Relaxed structures from a DFT study of the reaction N-H* + SiH4 → N-SiH3* + H2 (first ligand exchange) on β-Si3N4(0001) with 6.0 NH2 and 6.0 NH per nm²

They can include metastable forms and reference structures, such as a clean host or a free molecule. Learned potentials proposed many of the starting structures, and made any amorphous part.

A slab (H47N69Si46), relaxed in r2SCAN+rVV10 with the first 60 atoms held:
162
Lattice="13.1581 0 0 -6.5791 11.3953 0 0 0 25" pbc="T T F"
H 10.907 0.976 6
H 6.859 1.361 6
H 1.971 1.461 6
H 4.328 4.775 6
H 0.28 5.159 6
H 8.55 5.26 6
H -2.251 8.573 6
H 6.859 8.958 6
H 1.971 9.058 6
H 4.546 1.866 6.36
H -0.657 2.727 6.36
H 9.268 3.005 6.359
H -2.033 5.664 6.36
H 5.922 6.525 6.36
H 2.69 6.803 6.359
H 4.546 9.463 6.36
H -0.657 10.323 6.36
H -3.89 10.602 6.359
N 8.772 0 7.197
Si 10.487 0.212 7.197
Si 7.731 1.378 7.197
Si 1.52 2.207 7.197
N -0.203 2.392 7.197
N 4.609 2.426 7.197
N 8.752 2.779 7.197
N 2.193 3.798 7.197
Si 3.908 4.011 7.197
Si 1.152 5.177 7.197
Si 8.099 6.006 7.197
N -1.97 6.225 7.197
N 6.376 6.19 7.197
N 2.173 6.577 7.197
N -4.386 7.597 7.197
Si -2.672 7.809 7.197
Si 7.731 8.975 7.197
Si 1.52 9.804 7.197
N -0.203 9.989 7.197
N 4.609 10.023 7.197
N -4.406 10.375 7.197
N 4.386 0 8.649
N 10.985 1.02 8.649
N 1.97 1.372 8.649
N 6.782 1.406 8.649
Si 5.059 1.591 8.649
Si -1.152 2.42 8.649
Si 9.251 3.586 8.649
N -2.193 3.798 8.649
N 4.406 4.818 8.649
N 0.203 5.205 8.649
N 8.549 5.171 8.649
Si -1.52 5.39 8.649
Si 5.427 6.218 8.649
Si 2.672 7.384 8.649
N 4.386 7.597 8.649
N -2.173 8.617 8.649
N 1.97 8.969 8.649
N 6.782 9.003 8.649
Si 5.059 9.188 8.649
Si -1.152 10.017 8.649
Si -3.908 11.183 8.649
Si 10.492 0.201 10.103
Si 7.738 1.39 10.104
Si 1.505 2.208 10.102
N -0.219 2.392 10.095
N 4.619 2.414 10.096
N 8.76 2.792 10.095
N 2.193 3.799 10.131
Si 3.914 3.998 10.102
Si 1.159 5.189 10.102
Si 8.086 6.006 10.102
N -1.962 6.212 10.095
N 6.36 6.19 10.095
N 2.182 6.59 10.095
N -4.386 7.597 10.13
Si -2.665 7.798 10.102
Si 7.738 8.987 10.102
Si 1.505 9.804 10.102
N -0.219 9.988 10.094
N 4.616 10.01 10.095
N -4.399 10.389 10.095
N 2.193 11.394 10.135
N 4.384 0.002 11.646
N 10.989 1.003 11.557
N 1.952 1.377 11.556
N 6.797 1.418 11.559
Si 5.077 1.586 11.557
Si -1.164 2.409 11.556
Si 9.245 3.601 11.557
N -2.194 3.799 11.649
N 4.411 4.802 11.556
N 0.216 5.222 11.557
N 8.531 5.175 11.557
Si -1.505 5.386 11.557
Si 5.418 6.206 11.556
Si 2.67 7.399 11.555
N -2.169 8.6 11.556
N 1.948 8.97 11.559
N 6.795 9.016 11.557
Si 5.077 9.185 11.555
Si -1.167 10.007 11.554
Si -3.913 11.2 11.556
N 4.388 7.598 11.651
N -0.155 2.426 12.934
N 4.565 2.452 12.938
N 8.753 2.723 12.938
N 6.423 6.219 12.938
N -2.018 6.253 12.937
N 2.189 6.514 12.941
N -0.16 10.026 12.931
N 4.562 10.055 12.935
N -4.406 10.323 12.938
Si 10.478 0.235 13.025
Si 7.72 1.365 13.028
Si 1.539 2.209 13.02
Si 3.9 4.022 13.018
Si 1.144 5.157 13.019
Si 8.118 6.007 13.021
Si -2.681 7.826 13.021
Si 7.723 8.961 13.021
Si 1.53 9.812 13.017
N 2.195 3.798 13.182
N -4.387 7.598 13.185
N 2.194 11.393 13.201
H 4.157 1.82 13.625
H 9.506 2.683 13.624
H -0.496 3.101 13.618
H -2.431 5.62 13.622
H 2.973 6.417 13.588
H 6.081 6.894 13.621
H 4.209 9.417 13.641
H -3.65 10.281 13.621
H -0.505 10.695 13.619
H 1.823 7.937 14.337
N 10.923 1.148 14.419
N 6.721 1.294 14.43
N 2.098 1.378 14.427
N 4.335 4.933 14.422
N 0.145 5.096 14.426
N 8.678 5.176 14.427
N -2.239 8.728 14.426
N 1.988 8.937 14.433
N 6.722 8.894 14.43
H 11.903 1.36 14.538
H 1.786 0.427 14.563
H 6.061 2.039 14.59
H 8.368 4.226 14.569
H 5.315 5.134 14.561
H -0.521 5.844 14.557
H -1.259 8.929 14.568
H 6.088 9.664 14.592
H 10.51 0.82 15.281
H 7.183 1.002 15.279
H 2.036 1.912 15.283
H 3.898 4.619 15.277
H 0.641 4.89 15.282
H 8.633 5.712 15.282
H -2.679 8.418 15.282
H 7.216 8.648 15.277
Si 2.306 9.529 16.002
H 3.675 10.105 16.14
H 1.368 10.603 16.437
H 2.195 8.406 16.969

A slab (H47N69Si46), relaxed in r2SCAN+rVV10 with the first 60 atoms held:
162
Lattice="13.1581 0 0 -6.5791 11.3953 0 0 0 25" pbc="T T F"
H 10.907 0.976 6
H 6.859 1.361 6
H 1.971 1.461 6
H 4.328 4.775 6
H 0.28 5.159 6
H 8.55 5.26 6
H -2.251 8.573 6
H 6.859 8.958 6
H 1.971 9.058 6
H 4.546 1.866 6.36
H -0.657 2.727 6.36
H 9.269 3.005 6.359
H -2.033 5.664 6.36
H 5.922 6.525 6.36
H 2.689 6.803 6.359
H 4.546 9.463 6.36
H -0.657 10.323 6.36
H -3.89 10.602 6.359
N 8.772 0 7.197
Si 10.487 0.212 7.197
Si 7.731 1.379 7.197
Si 1.52 2.207 7.197
N -0.203 2.392 7.197
N 4.609 2.426 7.197
N 8.752 2.779 7.197
N 2.193 3.798 7.197
Si 3.908 4.011 7.197
Si 1.152 5.177 7.197
Si 8.099 6.006 7.197
N -1.97 6.225 7.197
N 6.376 6.191 7.197
N 2.173 6.577 7.197
N -4.386 7.597 7.197
Si -2.672 7.809 7.197
Si 7.731 8.975 7.197
Si 1.52 9.804 7.197
N -0.203 9.989 7.197
N 4.609 10.023 7.197
N -4.406 10.375 7.197
N 4.386 0 8.649
N 10.985 1.02 8.649
N 1.97 1.372 8.649
N 6.783 1.406 8.649
Si 5.059 1.591 8.649
Si -1.152 2.42 8.649
Si 9.251 3.586 8.649
N -2.193 3.799 8.649
N 4.406 4.818 8.649
N 0.203 5.205 8.649
N 8.549 5.171 8.649
Si -1.52 5.389 8.649
Si 5.427 6.218 8.649
Si 2.672 7.384 8.649
N 4.386 7.597 8.649
N -2.173 8.617 8.649
N 1.97 8.969 8.649
N 6.782 9.003 8.649
Si 5.059 9.188 8.649
Si -1.152 10.017 8.649
Si -3.908 11.183 8.649
Si 10.492 0.201 10.102
Si 7.738 1.39 10.103
Si 1.506 2.208 10.102
N -0.219 2.392 10.094
N 4.619 2.414 10.095
N 8.76 2.792 10.094
N 2.193 3.799 10.132
Si 3.915 3.998 10.102
Si 1.159 5.189 10.102
Si 8.086 6.006 10.102
N -1.962 6.212 10.094
N 6.36 6.191 10.094
N 2.182 6.591 10.095
N -4.386 7.597 10.13
Si -2.665 7.797 10.102
Si 7.739 8.987 10.101
Si 1.505 9.804 10.102
N -0.219 9.988 10.094
N 4.617 10.01 10.095
N -4.399 10.389 10.094
N 2.193 11.394 10.134
N 4.384 0.002 11.646
N 10.989 1.003 11.556
N 1.952 1.377 11.556
N 6.797 1.418 11.558
Si 5.078 1.587 11.557
Si -1.164 2.409 11.556
Si 9.246 3.601 11.557
N -2.193 3.799 11.648
N 4.411 4.802 11.556
N 0.216 5.222 11.557
N 8.531 5.175 11.556
Si -1.505 5.386 11.556
Si 5.418 6.206 11.556
Si 2.67 7.4 11.555
N -2.169 8.6 11.556
N 1.949 8.971 11.559
N 6.796 9.016 11.556
Si 5.077 9.185 11.554
Si -1.167 10.007 11.553
Si -3.913 11.199 11.555
N 4.388 7.598 11.651
N -0.155 2.425 12.934
N 4.565 2.453 12.938
N 8.753 2.723 12.937
N 6.423 6.219 12.938
N -2.018 6.252 12.937
N 2.188 6.515 12.941
N -0.16 10.026 12.931
N 4.565 10.056 12.934
N -4.406 10.323 12.938
Si 10.478 0.235 13.024
Si 7.72 1.364 13.028
Si 1.539 2.208 13.019
Si 3.9 4.022 13.018
Si 1.144 5.157 13.019
Si 8.118 6.007 13.021
Si -2.681 7.826 13.021
Si 7.723 8.961 13.02
Si 1.53 9.812 13.018
N 2.195 3.798 13.182
N -4.386 7.598 13.184
N 2.195 11.393 13.199
H 4.157 1.82 13.625
H 9.506 2.683 13.623
H -0.497 3.098 13.619
H -2.43 5.62 13.622
H 2.972 6.418 13.589
H 6.082 6.895 13.62
H 4.217 9.417 13.643
H -3.65 10.28 13.621
H -0.505 10.694 13.62
H 1.818 7.939 14.343
N 10.921 1.146 14.42
N 6.721 1.292 14.43
N 2.098 1.377 14.427
N 4.335 4.934 14.422
N 0.145 5.096 14.426
N 8.678 5.175 14.427
N -2.238 8.728 14.426
N 1.984 8.939 14.436
N 6.722 8.894 14.43
H 11.901 1.353 14.547
H 1.787 0.426 14.562
H 6.061 2.038 14.59
H 8.367 4.225 14.567
H 5.316 5.136 14.559
H -0.52 5.844 14.559
H -1.258 8.926 14.567
H 6.09 9.664 14.594
H 10.498 0.826 15.28
H 7.186 1.003 15.279
H 2.037 1.912 15.282
H 3.9 4.618 15.278
H 0.641 4.889 15.282
H 8.63 5.711 15.282
H -2.678 8.416 15.281
H 7.216 8.645 15.276
Si 2.351 9.528 15.995
H 3.755 10.019 16.121
H 1.487 10.668 16.415
H 2.175 8.429 16.979
